Relaxed structures: β-Al0.75In0.25GaO3/β-Al1.5In0.5O3 on β-Al0.75In0.25GaO3(010)

Each layer is strained to the substrate's lattice, and an alloy is one ordered cell. In a superlattice, the layers' middles were held while the interfaces relaxed.

A superlattice of the two layers (Al31Ga14In11O84), relaxed in r2SCAN:
140
Lattice="5.79 0 0 -2.8458 11.9334 0 0 0 21.2605" pbc="T T T"
In -0.03 7.905 0.038
Al 1.306 1.759 1.5
O 1.466 3.74 1.514
O 4.338 3.935 1.492
Ga 0.048 4.921 1.515
Al 1.587 10.105 1.507
O -1.387 11.844 1.462
O 1.435 11.92 1.507
Ga 2.944 7.186 1.552
O 1.389 8.183 1.636
O -1.249 8.02 1.722
Ga 4.316 0.987 3.034
O 0.172 1.801 3.018
O 2.672 1.883 3.033
In 2.973 4.038 3.031
O 0.131 6.044 2.989
O 0.195 9.885 3.042
O 2.718 10.014 3.033
Ga -1.423 10.832 3.005
O 2.878 6.151 3.055
Al 0.012 7.967 3.082
Al 1.296 1.781 4.533
O 1.46 3.78 4.533
O 4.383 3.978 4.533
Ga 0.068 5.015 4.533
Ga 2.979 7.245 4.533
O -1.144 7.995 4.533
O 1.336 8.132 4.533
Al 1.54 10.032 4.533
O -1.395 11.853 4.533
O 1.42 11.862 4.533
Ga 4.305 0.977 6.044
O 0.162 1.795 6.044
O 2.674 1.9 6.044
In 2.978 4.077 6.044
O 0.144 6.068 6.044
O 2.919 6.204 6.044
Al 0.004 7.949 6.044
O 0.187 9.858 6.044
O 2.716 9.954 6.044
Ga -1.438 10.812 6.044
O -1.135 7.963 7.532
Al 1.294 1.779 7.552
O 1.457 3.779 7.553
O 4.389 3.987 7.554
Ga 0.072 5.029 7.584
Ga 2.982 7.231 7.556
O 1.342 8.131 7.557
Al 1.541 10.057 7.564
O -1.392 11.86 7.554
O 1.416 11.884 7.561
O 2.876 6.152 9.037
Al 0.02 7.956 9.007
O 0.194 9.891 9.044
Ga 4.317 0.983 9.082
O 0.175 1.795 9.078
O 2.676 1.89 9.071
In 2.976 4.038 9.064
O 2.71 10.045 9.065
Ga -1.421 10.843 9.087
O 0.138 6.006 9.168
O -1.245 8.025 10.366
Ga 2.95 7.185 10.543
O 1.397 8.191 10.454
O 4.285 0.019 10.644
Al 1.303 1.764 10.602
O 1.428 3.766 10.582
O 4.367 4.024 10.587
Al 0.06 4.907 10.583
Al 1.585 10.12 10.598
O -1.379 11.846 10.633
Al 4.32 1.001 12.12
O 0.143 1.765 12.112
O 2.73 1.882 12.09
In 2.947 4.063 12.097
O 0.135 5.746 12.144
O 2.875 6.235 12.137
In -0.016 7.882 12.053
O 0.201 10.044 12.105
O 2.784 10.099 12.101
Al -1.405 10.898 12.123
O 4.302 0.088 13.634
Al 1.302 1.743 13.63
O 1.429 3.706 13.626
O 4.32 3.957 13.636
Al 0.032 4.799 13.638
Al 2.916 7.157 13.646
O -1.37 7.997 13.618
O 1.504 8.223 13.618
Al 1.624 10.175 13.638
O -1.369 11.829 13.628
Al 4.329 1.005 15.156
O 0.157 1.754 15.156
O 2.728 1.864 15.156
In 2.924 4.039 15.156
O 0.118 5.716 15.156
O 2.826 6.218 15.156
In 0.021 7.895 15.156
O 0.216 10.069 15.156
O 2.788 10.179 15.156
Al -1.385 10.928 15.156
O 4.304 0.103 16.682
Al 1.308 1.736 16.682
O 1.42 3.706 16.682
O 4.313 3.969 16.682
Al 0.027 4.803 16.682
Al 2.917 7.13 16.682
O -1.369 7.964 16.682
O 1.525 8.228 16.682
Al 1.637 10.197 16.682
O -1.359 11.831 16.682
Al 4.329 1.012 18.192
O 0.155 1.763 18.201
O 2.726 1.864 18.209
In 2.925 4.047 18.202
O 0.113 5.725 18.187
O 2.833 6.225 18.208
In 0.011 7.891 18.216
O 0.216 10.06 18.19
O 2.795 10.151 18.194
Al -1.385 10.914 18.198
O 4.304 0.049 19.67
Al 1.316 1.742 19.714
O 1.427 3.718 19.712
O 4.323 3.947 19.717
Al 0.028 4.796 19.695
Al 2.912 7.162 19.716
O -1.387 8.024 19.739
O 1.499 8.223 19.742
Al 1.634 10.158 19.713
O -1.376 11.823 19.722
O 0.134 5.788 21.147
Ga 4.317 1.007 21.237
O 0.182 1.801 21.239
O 2.673 1.895 21.246
In 2.934 4.07 21.241
O 2.883 6.235 21.221
Al -1.408 10.9 21.231
O 0.2 10.052 21.25
O 2.782 10.097 21.258
